Relaxed structures from a DFT study of Y in place of Hf paired with a vacancy of O at the 180° domain wall on (010) in polar orthorhombic (Pca21) HfO2

They can include metastable forms and reference structures, such as a clean host or a free molecule. Learned potentials proposed many of the starting structures, and made any amorphous part.

The defect with the wall at one place (Hf71O143Y, charge +1), relaxed in r2SCAN+rVV10:
215
Lattice="5.0433 5.2312 0 -5.0433 5.2312 0 -0.0006 0.0002 45.3435" pbc="T T T"
O -1.237 1.536 0.003
O -1.255 4.067 0.003
O 3.788 4.067 0.003
O -3.76 6.292 0.008
O 1.283 6.292 0.008
O -1.237 6.767 0.003
Hf 0.09 2.521 1.224
Hf -2.427 5.314 1.225
Hf 2.616 5.314 1.225
Hf 0.09 7.752 1.224
O 1.815 1.887 2.236
O -0.708 5.956 2.238
O 4.335 5.957 2.238
O 1.815 7.118 2.236
O -0.791 3.375 2.827
O -3.313 4.468 2.827
O 1.73 4.468 2.827
O -0.791 8.607 2.827
Hf -2.519 2.766 3.884
Hf 2.524 2.766 3.883
Hf 0.003 5.077 3.885
Hf 0.003 10.308 3.885
O -1.246 1.411 4.867
O -3.768 6.434 4.867
O 1.275 6.434 4.867
O -1.246 6.643 4.867
O 1.277 3.826 5.243
O -1.245 4.019 5.243
O 3.798 4.019 5.243
O 1.277 9.058 5.243
Hf 0.012 2.453 6.222
Hf -2.509 5.394 6.221
Hf 2.534 5.394 6.221
Hf 0.012 7.684 6.222
O 1.827 1.919 7.213
O -0.696 5.93 7.213
O 4.348 5.93 7.213
O 1.827 7.15 7.213
O -0.692 3.312 7.918
O -3.215 4.539 7.918
O 1.829 4.539 7.918
O -0.692 8.543 7.918
Hf -2.511 2.782 8.894
Hf 2.532 2.783 8.894
Hf 0.011 5.07 8.895
Hf 0.011 10.301 8.895
O -1.256 1.408 9.89
O -3.778 6.447 9.889
O 1.265 6.447 9.89
O -1.256 6.639 9.89
O 1.275 3.819 10.264
O -1.247 4.035 10.264
O 3.797 4.035 10.264
O 1.275 9.05 10.264
Hf -0.007 2.47 11.234
Hf -2.529 5.388 11.231
Hf 2.514 5.388 11.231
Hf -0.008 7.701 11.234
O 1.703 1.847 12.313
O -0.82 6.01 12.312
O 4.224 6.01 12.312
O 1.703 7.078 12.313
O -0.718 3.351 12.891
O -3.241 4.506 12.888
O 1.802 4.506 12.888
O -0.718 8.582 12.892
Hf -2.441 2.716 13.891
Hf 2.603 2.716 13.891
Hf -4.957 5.15 13.888
Hf 0.086 5.15 13.888
O -1.296 1.479 15.149
O 1.28 3.697 15.126
O -1.243 4.178 15.121
O 3.8 4.178 15.121
O -3.816 6.397 15.138
O 1.228 6.397 15.138
O 1.281 8.928 15.126
O -1.296 6.71 15.15
Hf -0.078 2.725 16.312
Hf -2.596 5.158 16.312
Hf 2.447 5.158 16.312
Hf -0.077 7.956 16.314
O -1.807 3.359 17.355
O 3.234 3.358 17.355
O -4.333 4.533 17.352
O 0.713 4.531 17.355
O 0.752 1.892 17.965
O -1.773 5.994 17.969
O 3.272 5.997 17.965
O 0.751 7.125 17.967
Hf -0.021 0.179 18.976
Hf -0.023 5.402 18.979
Hf -2.547 7.716 18.977
Hf 2.501 7.718 18.979
O 1.232 3.841 19.988
O -1.286 4.044 19.994
O 3.754 4.045 19.986
O 1.235 9.086 19.983
O -1.31 1.427 20.369
O -3.835 6.473 20.38
O 1.21 6.473 20.369
O -1.314 6.658 20.374
Hf -0.039 2.801 21.327
Hf -2.563 5.095 21.319
Hf 2.479 5.091 21.309
Hf -0.046 8.049 21.298
O -1.873 3.332 22.323
O 3.177 3.335 22.34
O -4.407 4.574 22.321
O 0.637 4.57 22.312
O 3.16 5.926 23.034
O 0.634 7.191 23.033
O 0.637 1.96 23.095
O -1.901 5.946 23.059
Hf -0.047 0.193 24.011
Hf -0.04 5.469 23.973
Hf -2.559 7.715 24.011
Hf 2.443 7.69 23.966
O 1.218 3.928 24.94
O 1.238 9.124 24.942
O -1.296 4.038 24.955
O 3.744 4.036 25.037
O -1.342 1.429 25.344
O 1.197 6.477 25.42
O -1.317 6.665 25.394
O 1.181 1.335 25.531
Hf -0.133 2.905 26.156
Hf -2.557 5.101 26.371
Hf 2.491 5.077 26.369
Hf -0.015 8.046 26.36
O -4.293 4.543 27.27
O -1.777 3.377 27.376
O 0.729 4.345 27.413
O -1.77 8.618 27.464
O 3.227 6.055 27.967
O -1.932 5.996 28.087
O 0.643 7.122 28.069
Y 4.983 5.25 29.104
Hf -0.014 5.358 29.078
Hf 2.499 7.664 29.082
Hf -2.372 7.722 29.217
O 1.224 3.789 29.984
O -1.29 4.014 30.035
O 1.273 8.948 30.146
O 3.735 3.934 30.192
O -3.744 6.522 30.32
O 1.255 6.369 30.403
O -1.312 1.413 30.466
O -1.211 6.58 30.481
Hf -0.017 2.759 31.424
Hf -2.543 5.042 31.444
Hf 2.493 5.061 31.499
Hf 0.019 7.965 31.511
O -1.822 3.31 32.42
O -4.359 4.544 32.403
O 0.687 4.519 32.395
O -1.818 8.519 32.46
O 0.719 1.889 33.09
O -1.801 5.909 33.115
O 3.238 5.918 33.136
O 0.754 7.105 33.136
Hf 0.013 0.149 34.143
Hf 0.009 5.368 34.144
Hf -2.515 7.652 34.142
Hf 2.552 7.669 34.15
O 1.257 3.816 35.07
O -1.259 3.992 35.086
O 3.785 3.993 35.086
O 1.261 9.048 35.069
O -1.237 1.374 35.483
O -3.769 6.435 35.477
O 1.281 6.437 35.484
O -1.24 6.597 35.475
Hf 0.012 2.767 36.476
Hf -2.515 5.043 36.474
Hf 2.532 5.042 36.47
Hf 0.009 7.995 36.467
O -1.82 3.284 37.429
O -4.341 4.522 37.427
O 0.703 4.524 37.428
O -1.822 8.511 37.427
O 0.711 1.899 38.144
O -1.813 5.906 38.144
O 3.232 5.907 38.143
O 0.707 7.134 38.145
Hf 0.009 0.144 39.147
Hf 0.009 5.377 39.147
Hf -2.512 7.665 39.148
Hf 2.529 7.664 39.147
O 1.261 3.81 40.105
O -1.261 4 40.105
O 3.782 4 40.106
O 1.261 9.042 40.106
O -1.247 1.39 40.485
O -3.769 6.42 40.486
O 1.275 6.42 40.487
O -1.247 6.622 40.486
Hf 0.019 2.752 41.482
Hf -2.502 5.061 41.484
Hf 2.541 5.061 41.484
Hf 0.019 7.983 41.483
O -1.721 3.35 42.516
O -4.244 4.463 42.516
O 0.8 4.463 42.516
O -1.721 8.581 42.516
O 0.738 1.875 43.117
O -1.785 5.938 43.12
O 3.259 5.938 43.12
O 0.739 7.106 43.118
Hf -0.055 0.077 44.147
Hf -0.055 5.308 44.147
Hf -2.581 7.744 44.145
Hf 2.463 7.744 44.145
O 1.265 3.76 45.338
O 1.265 8.992 45.338

The defect with the wall at one place (Hf71O143Y, charge +1), relaxed in r2SCAN+rVV10:
215
Lattice="5.0433 5.2312 0 -5.0433 5.2312 0 -0.0006 0.0002 45.3435" pbc="T T T"
O 1.215 3.742 0.02
O -1.309 4.061 0.004
O 3.734 4.061 0.003
O 1.215 8.975 0.018
Hf -0.017 2.5 1.171
Hf -2.541 5.294 1.171
Hf 2.501 5.295 1.172
Hf -0.013 7.732 1.174
O 1.7 1.853 2.227
O -0.814 5.928 2.224
O 4.232 5.925 2.22
O 1.712 7.093 2.218
O -0.85 3.328 2.825
O -3.368 4.456 2.831
O 1.672 4.455 2.829
O -0.847 8.563 2.828
Hf -2.595 2.737 3.839
Hf 2.446 2.736 3.833
Hf -0.077 5.046 3.836
Hf -0.067 10.286 3.833
O 1.183 6.406 4.845
O -3.848 6.403 4.877
O -1.344 6.612 4.859
O 3.709 6.608 4.856
O 1.22 3.782 5.242
O -1.309 3.994 5.228
O 3.739 3.99 5.223
O 1.218 9.025 5.244
Hf -0.062 2.411 6.19
Hf 2.466 5.35 6.164
Hf -2.582 5.356 6.189
Hf -0.074 7.66 6.163
O -0.768 5.914 7.193
O 4.274 5.883 7.199
O 1.723 7.095 7.177
O 1.712 1.85 7.291
O -0.774 3.288 7.872
O -3.263 4.53 7.938
O 1.785 4.498 7.9
O -0.736 8.524 7.913
Hf -2.611 2.711 8.809
Hf -0.009 5.038 8.814
Hf 2.505 2.758 8.899
Hf -0.037 10.266 8.879
O 3.719 6.595 9.765
O 1.218 6.378 9.882
O -1.304 6.573 9.855
O -1.297 3.939 10.172
O 3.75 3.998 10.249
O -3.811 6.431 10.189
O 1.231 8.976 10.237
O 1.22 3.75 10.277
Hf -0.206 2.455 11.13
Hf -2.473 5.203 11.158
Hf 2.476 5.356 11.254
Hf -0.052 7.64 11.251
O 4.241 5.994 12.127
O -0.825 5.916 12.232
O 1.737 7.104 12.266
O -0.722 3.303 12.891
O 1.746 4.354 12.894
O -3.169 4.584 12.884
O -0.867 8.485 12.876
Y -0.023 10.356 13.942
Hf -2.537 2.806 13.963
Hf -0.016 5.087 13.953
Hf 2.594 2.902 14.186
O 1.28 6.471 14.894
O -3.708 6.611 14.864
O -1.202 6.646 14.933
O -1.296 1.504 14.997
O -1.259 4.067 15.264
O 1.297 9.081 15.345
O 1.233 3.963 15.376
O 3.736 3.968 15.439
Hf 0.004 2.502 16.321
Hf -2.512 5.436 16.306
Hf 0.038 7.695 16.346
Hf 2.519 5.478 16.353
O -0.646 0.71 17.261
O 1.853 1.973 17.255
O -0.679 5.932 17.276
O 1.837 7.188 17.305
O -0.704 3.346 17.991
O -3.202 4.578 17.996
O 1.845 4.577 18.024
O -0.665 8.553 18.027
Hf -2.526 2.83 19.024
Hf 2.524 2.814 19.002
Hf -0.001 5.095 19.012
Hf 0 10.324 19.002
O -1.256 1.422 19.934
O -3.776 6.49 19.936
O 1.263 6.492 19.947
O -1.257 6.648 19.945
O 1.249 3.87 20.351
O -1.27 4.034 20.351
O 3.772 4.033 20.352
O 1.251 9.113 20.356
Hf -0.005 2.473 21.331
Hf -2.528 5.435 21.334
Hf 2.516 5.429 21.331
Hf -0.007 7.707 21.332
O 1.822 1.956 22.293
O -0.699 5.949 22.294
O 4.346 5.946 22.289
O 1.825 7.189 22.292
O -0.705 3.335 23.01
O -3.226 4.569 23.014
O 1.817 4.568 23.011
O -0.706 8.566 23.013
Hf -2.533 2.807 24.007
Hf 2.51 2.808 24.009
Hf -0.012 5.093 24.007
Hf -0.012 10.324 24.007
O -1.27 1.426 24.97
O -3.791 6.471 24.971
O 1.252 6.471 24.971
O -1.27 6.658 24.971
O 1.242 3.847 25.352
O -1.279 4.05 25.351
O 3.764 4.05 25.352
O 1.242 9.078 25.352
Hf -0.03 2.486 26.341
Hf -2.552 5.407 26.344
Hf 2.491 5.407 26.344
Hf -0.03 7.718 26.342
O 1.704 1.885 27.382
O -0.816 6.008 27.382
O 4.228 6.008 27.381
O 1.705 7.116 27.382
O -0.754 3.361 27.981
O -3.273 4.532 27.984
O 1.77 4.532 27.984
O -0.754 8.592 27.981
Hf -2.48 2.725 29.004
Hf 2.564 2.725 29.004
Hf 0.036 5.158 29.006
Hf 0.036 10.389 29.006
O -1.295 1.473 30.203
O 1.218 3.698 30.21
O -1.301 4.174 30.216
O 3.742 4.174 30.216
O -3.818 6.399 30.217
O 1.225 6.399 30.216
O -1.295 6.705 30.204
O 1.218 8.929 30.21
Hf -0.115 2.713 31.425
Hf -2.643 5.148 31.427
Hf 2.401 5.148 31.427
Hf -0.115 7.945 31.425
O -1.845 3.342 32.443
O 3.198 3.342 32.443
O 0.678 4.508 32.446
O 0.678 9.739 32.446
O 0.747 1.859 33.039
O -1.773 5.992 33.039
O 3.27 5.992 33.039
O 0.747 7.09 33.038
Hf -0.045 0.153 34.088
Hf -0.045 5.384 34.088
Hf -2.567 7.697 34.086
Hf 2.477 7.697 34.086
O 1.202 3.819 35.075
O -1.319 4.027 35.075
O 3.724 4.028 35.075
O 1.202 9.05 35.075
O -1.326 1.404 35.452
O -3.847 6.442 35.452
O 1.196 6.442 35.452
O -1.326 6.635 35.452
Hf -0.062 2.777 36.425
Hf -2.584 5.066 36.424
Hf 2.459 5.066 36.424
Hf -0.062 8.008 36.425
O -1.879 3.311 37.422
O 3.164 3.311 37.422
O 0.643 4.53 37.423
O 0.643 9.761 37.423
O 0.63 1.917 38.126
O -1.891 5.922 38.126
O 3.153 5.922 38.126
O 0.63 7.148 38.127
Hf -0.076 0.159 39.097
Hf -0.076 5.39 39.097
Hf -2.597 7.678 39.096
Hf 2.446 7.678 39.096
O 1.19 3.82 40.099
O -1.331 4.014 40.099
O 3.712 4.014 40.098
O 1.19 9.051 40.099
O -1.346 1.41 40.472
O -3.868 6.424 40.472
O 1.176 6.424 40.472
O -1.346 6.641 40.472
Hf -0.064 2.759 41.437
Hf -2.587 5.071 41.434
Hf 2.457 5.071 41.433
Hf -0.065 7.991 41.436
O -1.773 3.385 42.526
O 0.75 4.446 42.524
O -1.773 8.616 42.525
O 0.75 9.677 42.524
O 0.635 1.875 43.098
O -1.885 5.957 43.094
O 3.159 5.957 43.093
O 0.634 7.105 43.098
Hf 2.355 2.513 44.093
Hf -0.175 5.306 44.088
Hf 4.869 5.306 44.089
Hf 2.353 7.743 44.091
O -1.376 1.527 45.333
O -3.894 6.277 45.328
O 1.148 6.276 45.327
O -1.376 6.759 45.336

The defect with the wall at one place (Hf71O143Y, charge +1), relaxed in r2SCAN+rVV10:
215
Lattice="5.0433 5.2312 0 -5.0433 5.2312 0 -0.0006 0.0002 45.3435" pbc="T T T"
O -1.258 4.073 0.005
O 3.786 4.073 0.005
O -3.79 6.298 -0.001
O 1.253 6.298 -0.001
Hf 0.068 2.528 1.202
Hf -2.449 5.321 1.204
Hf 2.594 5.321 1.204
Hf 0.068 7.759 1.202
O 1.795 1.896 2.225
O -0.728 5.962 2.228
O 4.315 5.962 2.228
O 1.796 7.127 2.225
O -0.795 3.376 2.824
O -3.318 4.482 2.824
O 1.726 4.482 2.825
O -0.795 8.607 2.824
Hf -2.532 2.774 3.863
Hf 2.511 2.774 3.863
Hf -0.01 5.085 3.865
Hf -0.01 10.316 3.865
O -1.264 1.418 4.859
O -3.786 6.444 4.859
O 1.257 6.444 4.859
O -1.264 6.649 4.859
O 1.269 3.834 5.236
O -1.254 4.028 5.236
O 3.79 4.028 5.236
O 1.269 9.065 5.236
Hf -0.001 2.462 6.202
Hf -2.522 5.402 6.201
Hf 2.521 5.402 6.201
Hf -0.001 7.694 6.202
O 1.811 1.925 7.207
O -0.712 5.942 7.208
O 4.332 5.941 7.207
O 1.811 7.156 7.207
O -0.699 3.319 7.91
O -3.222 4.549 7.91
O 1.822 4.549 7.91
O -0.699 8.55 7.911
Hf -2.519 2.792 8.873
Hf 2.526 2.791 8.874
Hf 0.004 5.078 8.874
Hf 0.004 10.309 8.875
O -1.269 1.417 9.883
O -3.79 6.455 9.884
O 1.252 6.455 9.883
O -1.268 6.649 9.887
O 1.273 3.824 10.256
O -1.25 4.048 10.255
O 3.794 4.048 10.256
O 1.273 9.057 10.256
Hf -0.018 2.478 11.213
Hf -2.537 5.396 11.213
Hf 2.506 5.397 11.213
Hf -0.015 7.711 11.216
O 1.675 1.844 12.317
O -0.844 6.034 12.319
O 4.201 6.03 12.312
O 1.685 7.08 12.31
O -0.726 3.367 12.874
O -3.246 4.514 12.878
O 1.797 4.51 12.876
O -0.722 8.599 12.88
Hf -2.439 2.724 13.87
Hf 2.604 2.723 13.864
Hf -4.955 5.165 13.868
Hf 0.084 5.153 13.867
O -1.313 1.492 15.145
O 1.285 3.693 15.114
O -1.235 4.183 15.114
O 3.803 4.188 15.11
O 1.206 6.405 15.132
O 1.286 8.938 15.114
O -3.84 6.4 15.157
O -1.321 6.722 15.154
Hf -0.075 2.726 16.308
Hf -2.598 5.162 16.298
Hf 2.44 5.166 16.285
Hf -0.089 7.977 16.281
O -1.818 3.362 17.339
O 0.689 4.547 17.323
O -4.352 4.553 17.338
O 3.232 3.365 17.361
O 3.261 5.985 17.941
O 0.73 7.135 17.944
O 0.728 1.914 18.018
O -1.807 5.999 17.976
Hf -0.019 5.449 18.942
Hf 2.462 7.713 18.932
Hf -0.028 0.18 18.981
Hf -2.539 7.736 18.983
O 1.225 3.906 19.934
O 1.246 9.104 19.935
O -1.284 4.059 19.953
O 3.752 4.061 20.032
O -1.34 1.448 20.299
O 1.201 6.463 20.384
O -1.313 6.681 20.36
O 1.178 1.318 20.504
Hf -0.13 2.898 21.146
Hf -0.007 8.042 21.343
Hf -2.55 5.109 21.353
Hf 2.496 5.087 21.353
O -4.269 4.529 22.265
O -1.76 3.389 22.369
O 0.752 4.333 22.407
O -1.747 8.629 22.46
O 3.263 6.075 22.93
O 0.669 7.105 23.038
O -1.916 6.006 23.062
Y 4.985 5.242 24.083
Hf -0.011 5.354 24.057
Hf 2.506 7.665 24.061
Hf -2.371 7.726 24.199
O 1.224 3.785 24.975
O -1.289 4.016 25.021
O 1.274 8.941 25.13
O 3.734 3.934 25.179
O -3.742 6.516 25.299
O -1.312 1.411 25.447
O 1.257 6.363 25.382
O -1.209 6.582 25.461
Hf -0.017 2.755 26.407
Hf -2.542 5.041 26.426
Hf 2.493 5.059 26.483
Hf 0.02 7.962 26.493
O -1.821 3.308 27.404
O -4.357 4.541 27.386
O 0.687 4.515 27.381
O -1.815 8.517 27.445
O 0.721 1.885 28.073
O -1.799 5.907 28.097
O 3.24 5.916 28.12
O 0.757 7.102 28.119
Hf 0.014 0.146 29.125
Hf 0.01 5.366 29.126
Hf -2.514 7.649 29.125
Hf 2.553 7.666 29.132
O 1.258 3.814 30.053
O -1.259 3.989 30.068
O 3.785 3.99 30.068
O 1.262 9.047 30.051
O -1.238 1.37 30.468
O -3.77 6.434 30.462
O 1.28 6.436 30.469
O -1.24 6.593 30.46
Hf 0.008 7.995 31.448
Hf 0.01 2.766 31.457
Hf -2.517 5.038 31.456
Hf 2.53 5.038 31.451
O -1.83 3.276 32.405
O -4.351 4.525 32.404
O 0.693 4.527 32.406
O -1.832 8.503 32.404
O 0.705 1.901 33.133
O -1.818 5.9 33.132
O 3.226 5.9 33.131
O 0.701 7.136 33.134
Hf 0.013 0.148 34.13
Hf 0.014 5.381 34.13
Hf -2.508 7.657 34.131
Hf 2.533 7.656 34.13
O 1.266 3.822 35.069
O -1.256 3.985 35.069
O 3.787 3.985 35.069
O 1.266 9.053 35.07
O -1.245 1.367 35.478
O -3.767 6.44 35.48
O 1.276 6.44 35.48
O -1.245 6.598 35.479
Hf 0.009 2.768 36.452
Hf -2.512 5.042 36.453
Hf 2.531 5.042 36.453
Hf 0.009 7.999 36.453
O -1.822 3.285 37.42
O -4.345 4.525 37.421
O 0.699 4.525 37.42
O -1.822 8.517 37.421
O 0.697 1.907 38.14
O -1.825 5.905 38.14
O 3.218 5.906 38.14
O 0.697 7.138 38.14
Hf -0.001 0.149 39.127
Hf -0.001 5.38 39.127
Hf -2.523 7.666 39.128
Hf 2.521 7.666 39.128
O 1.256 3.815 40.099
O -1.266 4.002 40.099
O 3.777 4.002 40.099
O 1.256 9.046 40.099
O -1.261 1.395 40.48
O -3.783 6.423 40.48
O 1.26 6.423 40.48
O -1.261 6.626 40.48
Hf 0.009 2.756 41.462
Hf -2.512 5.064 41.465
Hf 2.531 5.064 41.464
Hf 0.009 7.987 41.462
O -1.723 3.36 42.514
O -4.246 4.46 42.514
O 0.797 4.46 42.514
O -1.723 8.592 42.514
O 0.719 1.877 43.108
O -1.804 5.943 43.111
O 3.239 5.943 43.111
O 0.719 7.109 43.108
Hf -0.076 0.081 44.125
Hf -0.076 5.312 44.125
Hf -2.603 7.749 44.123
Hf 2.44 7.749 44.123
O -1.267 1.542 45.337
O 1.262 3.767 45.336
O -1.267 6.773 45.337
O 1.262 8.998 45.336

The defect with the wall at one place (Hf71O143Y, charge +1), relaxed in r2SCAN+rVV10:
215
Lattice="5.0433 5.2312 0 -5.0433 5.2312 0 -0.0006 0.0002 45.3435" pbc="T T T"
O -1.273 4.092 0.022
O 3.77 4.092 0.022
O -3.812 6.315 0.008
O 1.232 6.314 0.008
Hf 0.051 2.553 1.202
Hf -2.455 5.352 1.209
Hf 2.588 5.352 1.209
Hf 0.051 7.784 1.202
O -0.735 0.766 2.235
O 1.792 1.938 2.226
O -0.736 5.997 2.235
O 1.792 7.169 2.226
O -0.787 3.412 2.832
O -3.313 4.521 2.833
O 1.73 4.521 2.833
O -0.787 8.643 2.832
Hf -2.524 2.811 3.865
Hf 2.519 2.811 3.865
Hf -0.002 5.123 3.872
Hf -0.002 10.354 3.872
O -1.25 1.458 4.864
O -3.772 6.485 4.863
O 1.271 6.485 4.863
O -1.249 6.689 4.864
O 1.284 3.878 5.243
O -1.239 4.066 5.244
O 3.804 4.066 5.244
O 1.284 9.109 5.243
Hf 0.02 2.502 6.207
Hf -2.501 5.448 6.205
Hf 2.543 5.448 6.205
Hf 0.02 7.734 6.207
O -0.674 0.746 7.205
O 1.85 1.978 7.205
O -0.675 5.978 7.206
O 1.849 7.209 7.205
O -0.66 3.362 7.923
O -3.184 4.6 7.922
O 1.86 4.6 7.923
O -0.66 8.593 7.924
Hf -2.488 2.845 8.88
Hf 2.556 2.845 8.881
Hf 0.036 5.123 8.883
Hf 0.035 10.353 8.883
O -1.229 1.452 9.866
O -3.75 6.521 9.867
O 1.291 6.521 9.869
O -1.228 6.684 9.87
O -3.733 3.905 10.275
O 1.31 3.903 10.275
O -1.213 4.072 10.273
O 3.831 4.069 10.276
Hf 0.04 2.513 11.206
Hf -2.48 5.468 11.205
Hf 2.565 5.468 11.208
Hf 0.044 7.746 11.211
O -0.646 0.761 12.216
O 1.865 1.986 12.225
O -0.658 6.002 12.226
O 1.878 7.224 12.217
O -0.623 3.376 12.931
O -3.148 4.621 12.939
O 1.9 4.615 12.937
O -0.612 8.604 12.945
Hf -2.448 2.87 13.882
Hf 2.596 2.855 13.882
Hf -4.96 5.149 13.886
Hf 0.075 5.137 13.885
O -1.196 1.481 14.873
O -3.704 6.523 14.923
O 1.321 6.535 14.886
O -1.201 6.707 14.914
O -3.681 3.914 15.309
O 1.357 3.895 15.283
O -1.176 4.122 15.264
O 3.875 4.099 15.268
Hf 0.064 2.524 16.22
Hf 2.609 5.467 16.209
Hf 0.068 7.775 16.194
Hf -2.446 5.47 16.262
O -0.682 0.819 17.255
O 1.795 7.177 17.263
O 1.759 1.946 17.383
O -0.732 6.154 17.36
O -0.68 3.507 17.82
O 1.913 4.611 17.907
O -0.563 8.737 17.903
O -3.111 4.688 18.011
Hf -2.379 2.816 18.798
Hf -2.24 8.082 18.832
Hf 0.161 5.147 18.886
Hf -4.917 5.228 18.97
O -1.073 1.593 19.754
O 1.336 3.568 20.123
O -1.253 6.723 20.096
O 1.313 8.854 20.131
O -1.127 4.129 20.211
O 3.853 4.222 20.227
O 1.359 6.264 20.172
O -3.947 6.189 20.77
Hf -0.129 2.58 21.273
Hf 0.049 7.804 21.347
Hf -2.482 4.997 21.449
Hf 2.402 4.992 21.486
O 3.695 6.295 22.468
O -3.786 3.931 22.614
O -1.332 8.71 22.628
O -1.299 3.575 22.677
O 1.196 3.79 22.67
O 0.996 6.515 22.718
O -1.781 6.158 22.912
Y 4.903 5.088 23.944
Hf -0.137 5.153 24.026
Hf 2.402 7.716 23.96
Hf -2.526 7.789 24.119
O 1.042 3.671 25.129
O -1.473 4.043 25.111
O -3.814 6.377 25.128
O 3.549 3.971 25.17
O 1.135 8.795 25.159
O 1.15 6.255 25.253
O 3.629 6.637 25.267
O -1.307 6.589 25.358
Hf -0.228 2.675 26.432
Hf -2.715 5.063 26.42
Hf 2.315 5.04 26.475
Hf -0.151 7.895 26.489
O -1.942 3.298 27.431
O 0.574 4.454 27.432
O 0.564 9.723 27.38
O 3.128 3.282 27.457
O 0.673 1.811 28.013
O 3.19 5.936 28.047
O -1.868 5.911 28.055
O 0.69 7.035 28.066
Hf -0.102 0.108 29.104
Hf -0.109 5.332 29.122
Hf -2.627 7.629 29.113
Hf 2.433 7.639 29.125
O 1.141 9.01 30.045
O 1.141 3.772 30.062
O -1.379 3.972 30.072
O 3.666 3.977 30.066
O -3.887 6.397 30.44
O 3.691 6.579 30.447
O 1.164 6.402 30.456
O -1.36 6.581 30.45
Hf -0.104 7.97 31.445
Hf -0.103 2.736 31.453
Hf -2.629 5.021 31.453
Hf 2.419 5.017 31.451
O -1.932 3.258 32.404
O 3.115 3.257 32.406
O 0.592 4.499 32.407
O 0.592 9.732 32.402
O 0.62 1.879 33.123
O -1.909 5.881 33.125
O 3.138 5.884 33.123
O 0.612 7.114 33.125
Hf -0.075 0.131 34.126
Hf -0.075 5.363 34.125
Hf -2.596 7.639 34.129
Hf 2.444 7.639 34.127
O 1.183 3.805 35.069
O -1.34 3.97 35.068
O 3.703 3.97 35.069
O 1.182 9.038 35.068
O -3.851 6.422 35.476
O 1.192 6.423 35.476
O -1.328 6.586 35.476
O 3.715 6.585 35.474
Hf -0.069 2.753 36.45
Hf -2.589 5.031 36.453
Hf 2.454 5.031 36.453
Hf -0.068 7.984 36.451
O -1.893 3.277 37.42
O 3.151 3.277 37.421
O 0.627 4.512 37.42
O 0.627 9.743 37.42
O 0.635 1.899 38.138
O -1.888 5.895 38.138
O 3.155 5.896 38.138
O 0.635 7.13 38.138
Hf -0.058 0.142 39.126
Hf -0.058 5.373 39.127
Hf -2.581 7.658 39.129
Hf 2.462 7.658 39.129
O 1.204 3.81 40.1
O -1.319 3.997 40.1
O 3.725 3.997 40.101
O 1.204 9.041 40.1
O -1.313 1.392 40.48
O -3.836 6.416 40.479
O 1.208 6.416 40.479
O -1.313 6.623 40.48
Hf -0.037 2.752 41.461
Hf -2.557 5.065 41.468
Hf 2.486 5.065 41.468
Hf -0.037 7.984 41.461
O -1.762 3.36 42.513
O -4.288 4.458 42.515
O 0.755 4.458 42.515
O -1.762 8.591 42.513
O 0.691 1.877 43.106
O -1.836 5.939 43.115
O 3.207 5.939 43.115
O 0.691 7.108 43.106
Hf 2.409 2.523 44.123
Hf -0.097 5.323 44.13
Hf 4.946 5.323 44.13
Hf 2.409 7.754 44.123
O -1.284 1.562 45.334
O 1.242 3.784 45.327
O -1.284 6.793 45.334
O 1.242 9.015 45.327
